Relaxed structures from a DFT study of interstitial F in amorphous Ga2O3

They can include metastable forms and reference structures, such as a clean host or a free molecule. Learned potentials proposed many of the starting structures, and made any amorphous part.

A periodic cell (1 F, 72 Ga and 108 O atoms, charge -1), relaxed in r2SCAN:
181
Lattice="12.7443 0 0 0 12.7443 0 0 0 12.7443" pbc="T T T"
F 10.853 6.614 0.037
O 3.366 11.118 0.194
Ga 7.82 12.188 0.223
O 4.269 3.761 0.524
O 8.835 10.658 0.523
Ga 1.607 10.65 0.625
O 0.854 12.351 0.585
O 10.814 3.889 0.656
O 6.149 11.393 0.711
O 0.813 2.504 0.814
Ga 11.719 12.288 0.831
O 1.616 5.23 0.881
O 7.823 5.411 0.938
O 5.168 6.32 0.871
Ga 8.038 7.208 0.885
Ga 8.754 3.749 1.041
Ga 5.978 4.578 1.064
Ga 5.913 9.613 1.138
Ga 1.971 1.147 1.19
O 9.527 8.311 1.226
O 0.03 7.565 1.326
O 6.933 3.027 1.378
O 8.264 0.623 1.544
Ga 11.937 2.754 1.544
Ga 4.433 11.889 1.591
O 11.13 1.055 1.686
Ga 2.829 4.047 1.662
O 11.426 10.638 1.653
Ga 10.994 7.264 1.874
O 6.889 8.299 1.895
O 3.115 7.699 2.009
Ga 1.514 6.714 2.121
Ga 9.65 10.046 2.14
O 5.218 0.663 2.242
O 1.475 9.915 2.312
Ga 6.867 1.53 2.422
O 4.64 10.213 2.45
O 2.776 2.452 2.485
O 2.764 12.683 2.562
O 9.308 3.105 2.663
Ga 4.573 6.546 2.686
Ga 9.571 1.156 2.993
O 5.653 4.993 2.956
O 3.025 5.352 3.035
O 10.355 6.088 3.026
Ga 3.115 9.292 2.953
O 12.124 3.732 3.145
O 10.98 8.739 3.203
Ga 12.496 10.033 3.153
Ga 4.037 1.501 3.402
Ga 10.365 4.363 3.491
O 8.214 10.059 3.451
O 10.035 12.047 3.591
O 0.083 11.782 3.701
O 0.906 6.601 3.922
O 5.303 7.748 3.939
Ga 6.995 8.611 3.854
O 7.856 1.16 3.955
O 5.6 2.266 4.181
Ga 1.704 12.624 4.197
O 8.314 7.342 4.272
O 10.79 1.743 4.39
Ga 5.637 4.063 4.52
Ga 11.578 0.1 4.593
Ga 12.7 2.779 4.615
Ga 9.998 8.075 4.658
O 2.983 9.028 4.704
Ga 2.204 5.428 4.788
Ga 8.998 11.157 4.814
O 0.499 1.085 4.994
O 3.12 1.233 4.991
O 1.662 3.644 5.038
O 0.065 9.384 4.956
O 9.389 4.528 5.092
Ga 6.79 0.925 5.414
Ga 0.097 7.38 5.408
O 2.571 11.538 5.384
Ga 8.163 5.888 5.475
O 9.979 9.743 5.504
Ga 4.472 8.198 5.637
O 6.628 4.988 5.747
O 3.337 6.637 5.702
O 6.419 9.343 5.697
O 4.224 4.185 5.758
O 11.049 7.046 5.807
O 5.409 12.365 5.798
Ga 1.9 9.884 6.038
O 7.913 12.073 5.961
Ga 3.014 2.81 6.13
O 11.923 3.656 6.054
O 11.008 12.036 6.219
Ga 11.649 10.224 6.355
Ga 3.684 12.734 6.405
Ga 10.154 3.613 6.508
O 1.035 5.8 6.469
Ga 6.522 11.012 6.567
O 1.038 8.208 6.842
O 6.955 2.026 6.883
O 8.49 7.101 6.859
O 5.591 7.218 6.883
Ga 5.082 5.4 7.04
O 3.436 9.205 7.122
O 9.789 2.001 7.232
Ga 0.498 4.218 7.197
O 0.552 10.799 7.154
O 4.035 1.675 7.285
Ga 2.416 6.919 7.33
Ga 7.095 8.25 7.335
Ga 10.759 0.426 7.649
O 2.042 3.305 7.69
Ga 10.214 6.887 7.661
O 11.172 9.004 7.722
O 9.701 4.93 7.756
O 8.113 9.932 7.848
O 2.856 11.983 7.992
Ga 8.17 1.473 8.209
Ga 5.476 2.293 8.218
O 3.585 5.712 8.195
O 5.646 10.781 8.2
O 12.465 0.771 8.307
O 5.732 4.155 8.381
Ga 0.014 8.159 8.439
Ga 3.832 10.431 8.44
Ga 0.963 12.051 8.43
O 11.885 6.523 8.524
O 9.288 0.097 8.761
O 12.367 3.821 8.762
Ga 9.798 9.71 8.89
O 6.418 0.899 9.052
O 1.887 7.34 9.124
O 6.664 8.29 9.244
Ga 8.927 4.429 9.342
O 9.555 7.771 9.251
Ga 2.627 3.116 9.437
O 10.984 11.153 9.423
O 8.134 2.791 9.548
Ga 7.036 10.122 9.479
Ga 12.517 2.166 9.694
O 0.426 9.332 9.735
O 7.619 5.614 9.847
Ga 11.926 5.283 9.931
O 4.261 2.539 10.007
Ga 3.139 6.156 9.971
O 1.547 1.753 10.065
Ga 5.981 4.791 10.117
Ga 7.995 7.371 10.136
O 3.478 9.64 10.084
O 1.032 11.846 10.309
Ga 5.662 0.038 10.437
O 8.715 10.116 10.418
O 10.254 4.781 10.529
O 3.916 12.22 10.499
Ga 10.043 12.664 10.532
O 10.963 1.702 10.591
O 2.325 4.585 10.58
Ga 1.958 8.686 10.586
O 4.906 6.175 10.673
Ga 12.204 10.615 10.786
O 6.142 11.028 10.826
Ga 2.334 0.313 10.974
O 12.526 3.749 11.226
O 0.163 6.407 11.188
Ga 7.52 2.148 11.293
O 8.378 0.283 11.385
Ga 4.406 10.525 11.444
O 6.213 3.673 11.533
Ga 10.666 3.297 11.647
O 2.776 7.284 11.562
O 11.139 9.114 11.604
O 11.219 11.918 11.843
O 5.974 1.164 11.884
Ga 4.6 2.497 11.913
Ga 1.033 4.878 11.931
O 8.063 7.902 11.894
Ga 9.338 9.345 12.027
O 8.885 2.951 12.15
O 0.973 9.442 12.129
Ga 4.501 7.223 12.193
Ga 12.332 7.846 12.241
O 3.098 1.255 12.425
O 5.068 8.968 12.372

A periodic cell (1 F, 72 Ga and 108 O atoms, charge -1), relaxed in HSE06:
181
Lattice="12.7443 0 0 0 12.7443 0 0 0 12.7443" pbc="T T T"
F 10.861 6.61 0.032
O 3.368 11.117 0.196
Ga 7.828 12.175 0.227
O 4.279 3.767 0.512
O 8.83 10.634 0.513
Ga 1.609 10.647 0.625
O 0.849 12.339 0.606
O 10.803 3.86 0.659
O 6.151 11.381 0.705
O 0.811 2.491 0.848
Ga 11.716 12.285 0.846
O 1.627 5.223 0.87
O 7.807 5.402 0.942
O 5.158 6.323 0.877
Ga 8.037 7.196 0.88
Ga 8.742 3.737 1.035
Ga 5.971 4.58 1.089
Ga 5.903 9.605 1.13
Ga 1.975 1.142 1.193
O 9.529 8.285 1.227
O 0.028 7.541 1.327
O 6.922 3.024 1.387
O 8.258 0.607 1.55
Ga 11.931 2.742 1.553
Ga 4.439 11.881 1.591
O 11.127 1.048 1.701
Ga 2.84 4.046 1.654
O 11.399 10.646 1.682
Ga 10.997 7.242 1.878
O 6.898 8.305 1.885
O 3.099 7.695 2.026
Ga 1.511 6.697 2.124
Ga 9.643 10.003 2.118
O 5.221 0.641 2.268
O 1.465 9.915 2.312
Ga 6.864 1.517 2.415
O 4.629 10.204 2.434
O 2.808 2.451 2.467
O 2.76 12.689 2.568
O 9.296 3.1 2.658
Ga 4.557 6.547 2.686
Ga 9.565 1.165 3.01
O 5.627 4.99 2.962
O 3.006 5.354 3.028
O 10.329 6.06 2.996
Ga 3.103 9.292 2.951
O 12.114 3.731 3.148
O 10.988 8.719 3.203
Ga 12.489 10.036 3.163
Ga 4.037 1.496 3.41
O 8.238 10.043 3.444
Ga 10.357 4.349 3.485
O 10.031 12.088 3.622
O 0.074 11.777 3.72
Ga 7.002 8.6 3.846
O 0.897 6.604 3.927
O 5.305 7.747 3.926
O 7.841 1.168 3.953
O 5.59 2.268 4.191
Ga 1.696 12.623 4.191
O 8.324 7.35 4.286
O 10.789 1.767 4.4
Ga 5.638 4.061 4.525
Ga 11.573 0.119 4.595
Ga 12.703 2.796 4.619
Ga 10 8.1 4.669
O 3.003 9.059 4.706
Ga 2.191 5.439 4.788
Ga 8.997 11.16 4.8
O 0.499 1.1 4.954
O 3.117 1.246 4.998
O 1.666 3.658 5.048
O 0.064 9.386 4.962
O 9.404 4.531 5.096
Ga 6.782 0.921 5.412
Ga 0.095 7.39 5.412
O 2.555 11.555 5.394
Ga 8.173 5.885 5.472
O 9.996 9.768 5.497
Ga 4.472 8.193 5.623
O 6.641 4.983 5.738
O 3.319 6.654 5.688
O 6.422 9.337 5.683
O 4.232 4.199 5.762
O 11.048 7.064 5.81
O 5.399 12.366 5.797
O 7.893 12.054 5.938
Ga 1.905 9.892 6.043
Ga 3.025 2.823 6.132
O 11.939 3.65 6.073
O 11.038 12.055 6.231
Ga 3.679 0 6.404
Ga 11.662 10.241 6.36
Ga 10.167 3.615 6.505
O 1.035 5.81 6.477
Ga 6.504 11.004 6.546
O 1.032 8.215 6.844
O 6.955 2 6.891
O 8.491 7.092 6.858
O 5.597 7.214 6.858
Ga 5.09 5.4 7.04
O 3.43 9.2 7.122
O 9.793 2.01 7.233
Ga 0.515 4.225 7.203
O 0.563 10.795 7.171
O 4.042 1.68 7.282
Ga 2.417 6.937 7.326
Ga 7.098 8.245 7.322
Ga 10.768 0.446 7.649
O 2.058 3.317 7.693
Ga 10.215 6.878 7.66
O 11.173 9.028 7.723
O 9.712 4.928 7.757
O 8.107 9.921 7.844
O 2.861 11.983 7.991
Ga 8.178 1.478 8.212
Ga 5.479 2.29 8.223
O 3.599 5.746 8.185
O 5.643 10.767 8.182
O 12.469 0.773 8.322
O 5.725 4.153 8.381
Ga 0.006 8.172 8.437
Ga 3.83 10.428 8.434
Ga 0.971 12.056 8.436
O 11.881 6.538 8.532
O 9.306 0.117 8.765
O 12.396 3.834 8.774
Ga 9.787 9.708 8.883
O 6.424 0.915 9.076
O 1.892 7.352 9.12
O 9.555 7.77 9.238
O 6.667 8.277 9.227
Ga 8.934 4.43 9.339
Ga 2.625 3.119 9.442
O 8.145 2.795 9.542
Ga 7.023 10.108 9.465
O 10.958 11.146 9.452
Ga 12.521 2.177 9.703
O 7.626 5.613 9.842
O 0.411 9.322 9.755
Ga 11.931 5.29 9.933
O 4.253 2.537 10.009
Ga 3.145 6.165 9.959
O 1.547 1.759 10.065
Ga 5.99 4.791 10.112
Ga 7.999 7.372 10.124
O 3.465 9.656 10.081
O 1.033 11.85 10.311
Ga 5.659 0.037 10.441
O 8.694 10.081 10.409
O 10.264 4.772 10.52
O 3.915 12.226 10.507
Ga 10.052 12.674 10.54
O 10.973 1.708 10.598
O 2.326 4.598 10.565
Ga 1.956 8.685 10.584
O 4.909 6.165 10.673
Ga 12.192 10.615 10.79
O 6.127 11.021 10.803
Ga 2.337 0.32 10.969
O 12.529 3.758 11.235
O 0.165 6.413 11.187
Ga 7.519 2.145 11.28
O 8.386 0.275 11.393
Ga 4.4 10.525 11.441
O 6.216 3.654 11.505
O 2.789 7.287 11.546
Ga 10.666 3.299 11.648
O 11.141 9.118 11.627
O 5.976 1.162 11.882
Ga 4.608 2.497 11.906
Ga 1.041 4.891 11.919
O 8.077 7.88 11.888
O 11.229 11.926 11.854
Ga 9.333 9.332 12.011
O 8.877 2.952 12.142
O 0.983 9.429 12.139
Ga 4.506 7.216 12.186
Ga 12.338 7.849 12.247
O 3.09 1.258 12.422
O 5.063 8.963 12.365

A periodic cell (72 Ga and 108 O atoms), relaxed in r2SCAN:
180
Lattice="12.7443 0 0 0 12.7443 0 0 0 12.7443" pbc="T T T"
O 3.392 11.112 0.224
Ga 7.854 12.114 0.24
O 4.19 3.749 0.516
O 8.835 10.538 0.522
O 10.861 3.922 0.645
O 0.857 12.365 0.618
Ga 1.643 10.682 0.679
O 6.173 11.346 0.707
O 1.6 5.249 0.837
O 7.775 5.365 0.894
O 5.152 6.304 0.873
Ga 8.088 7.138 0.88
Ga 11.72 12.284 0.871
O 0.957 2.602 0.966
Ga 5.924 4.524 1.025
Ga 8.739 3.754 1.069
O 9.697 8.126 1.112
Ga 5.932 9.557 1.111
Ga 2.026 1.113 1.257
O 12.659 7.414 1.285
O 6.919 2.991 1.402
O 8.318 0.549 1.552
Ga 11.993 2.808 1.55
Ga 2.686 3.942 1.631
Ga 4.477 11.846 1.633
O 11.198 1.095 1.688
O 11.416 10.616 1.709
O 7 8.305 1.865
O 3.077 7.676 2.006
Ga 1.505 6.654 2.127
Ga 11.028 7.233 2.111
Ga 9.67 9.897 2.095
O 5.285 0.589 2.324
O 1.452 9.878 2.328
Ga 6.928 1.474 2.41
O 4.67 10.147 2.44
O 2.879 2.393 2.535
O 9.321 3.052 2.647
O 2.798 12.617 2.586
O 10.127 5.876 2.731
Ga 4.521 6.483 2.669
O 5.58 4.933 2.942
Ga 3.117 9.265 2.947
Ga 9.621 1.161 3.003
O 2.914 5.326 3.002
O 12.15 3.777 3.166
Ga 12.508 10.105 3.21
O 10.928 8.698 3.296
O 8.292 10.032 3.439
Ga 4.123 1.47 3.466
Ga 10.364 4.286 3.519
O 10.106 12.126 3.646
O 0.115 11.86 3.689
Ga 6.999 8.597 3.821
O 0.822 6.63 3.908
O 5.308 7.716 3.878
O 7.895 1.144 3.96
Ga 1.739 12.664 4.236
O 5.644 2.247 4.264
O 8.34 7.353 4.259
O 10.836 1.819 4.414
Ga 5.638 4.056 4.531
Ga 11.618 0.16 4.646
Ga 12.704 2.807 4.65
O 3.018 9.082 4.711
Ga 2.156 5.448 4.783
Ga 9.912 8.198 4.828
Ga 8.999 11.224 4.772
O 3.138 1.236 5.019
O 0.044 9.446 4.978
O 0.53 1.12 5.054
O 1.665 3.661 5.052
O 9.415 4.539 5.109
Ga 6.8 0.955 5.417
Ga 0.068 7.392 5.436
O 2.562 11.558 5.439
Ga 8.172 5.892 5.452
O 3.308 6.664 5.644
Ga 4.491 8.179 5.574
O 6.415 9.346 5.641
O 9.97 9.858 5.58
O 6.647 4.988 5.74
O 4.236 4.194 5.779
O 11.017 7.067 5.814
O 5.406 12.389 5.811
O 7.903 12.081 5.946
Ga 3.007 2.834 6.146
O 11.931 3.709 6.082
Ga 1.896 9.899 6.051
O 11.066 12.099 6.266
Ga 3.694 0.007 6.447
Ga 11.667 10.29 6.415
Ga 10.166 3.629 6.54
O 1.03 5.847 6.465
Ga 6.511 11.015 6.53
O 8.508 7.14 6.817
O 5.602 7.218 6.829
O 1.001 8.245 6.845
O 6.966 2.041 6.902
Ga 5.095 5.402 7.044
Ga 0.498 4.277 7.232
O 3.396 9.13 7.152
O 0.572 10.803 7.22
O 4.006 1.695 7.326
O 9.79 2.031 7.282
Ga 2.45 7.025 7.304
Ga 7.084 8.255 7.315
Ga 10.766 0.466 7.695
O 2.041 3.356 7.708
Ga 10.194 6.861 7.686
O 11.176 9.029 7.742
O 9.673 4.937 7.792
O 8.096 9.924 7.834
O 2.879 11.979 8.028
Ga 8.156 1.477 8.24
Ga 5.48 2.299 8.211
O 3.6 5.805 8.164
O 5.634 10.741 8.159
O 12.479 0.797 8.345
O 5.71 4.16 8.397
Ga 3.83 10.4 8.426
Ga 0.991 12.095 8.448
O 11.873 6.528 8.537
Ga 0.006 8.167 8.467
O 9.28 0.108 8.78
O 12.339 3.842 8.776
Ga 9.774 9.711 8.868
O 6.393 0.886 9.044
O 1.843 7.357 9.121
O 9.531 7.761 9.25
O 6.641 8.278 9.222
Ga 2.622 3.122 9.448
Ga 8.896 4.415 9.376
O 10.954 11.168 9.436
Ga 7.012 10.111 9.457
O 8.103 2.779 9.601
Ga 12.525 2.193 9.724
O 0.392 9.306 9.818
Ga 11.871 5.288 9.94
O 7.581 5.598 9.852
Ga 3.125 6.164 9.938
O 4.261 2.594 10.044
O 1.558 1.749 10.077
Ga 5.948 4.763 10.15
Ga 7.958 7.355 10.12
O 3.494 9.642 10.085
O 1.027 11.842 10.331
Ga 5.661 0.038 10.447
O 8.699 10.094 10.4
O 2.25 4.627 10.527
O 3.914 12.222 10.533
O 10.962 1.693 10.604
O 10.218 4.777 10.577
Ga 1.987 8.698 10.568
Ga 10.026 12.675 10.553
O 4.872 6.155 10.68
Ga 12.183 10.668 10.763
O 6.137 11.019 10.808
Ga 2.332 0.31 11
O 12.525 3.721 11.234
O 12.706 6.412 11.313
O 8.365 0.248 11.411
Ga 7.507 2.145 11.357
O 2.735 7.267 11.547
Ga 4.413 10.525 11.457
O 6.206 3.692 11.607
O 11.16 9.114 11.634
Ga 10.66 3.268 11.667
O 5.957 1.168 11.893
Ga 4.568 2.485 11.936
Ga 0.995 4.921 11.906
O 8.092 7.853 11.886
O 11.208 11.914 11.88
Ga 9.344 9.299 11.967
O 8.901 2.9 12.208
Ga 4.46 7.193 12.201
O 1.062 9.421 12.197
Ga 12.488 8.016 12.265
O 5.056 8.936 12.357
O 3.086 1.237 12.453
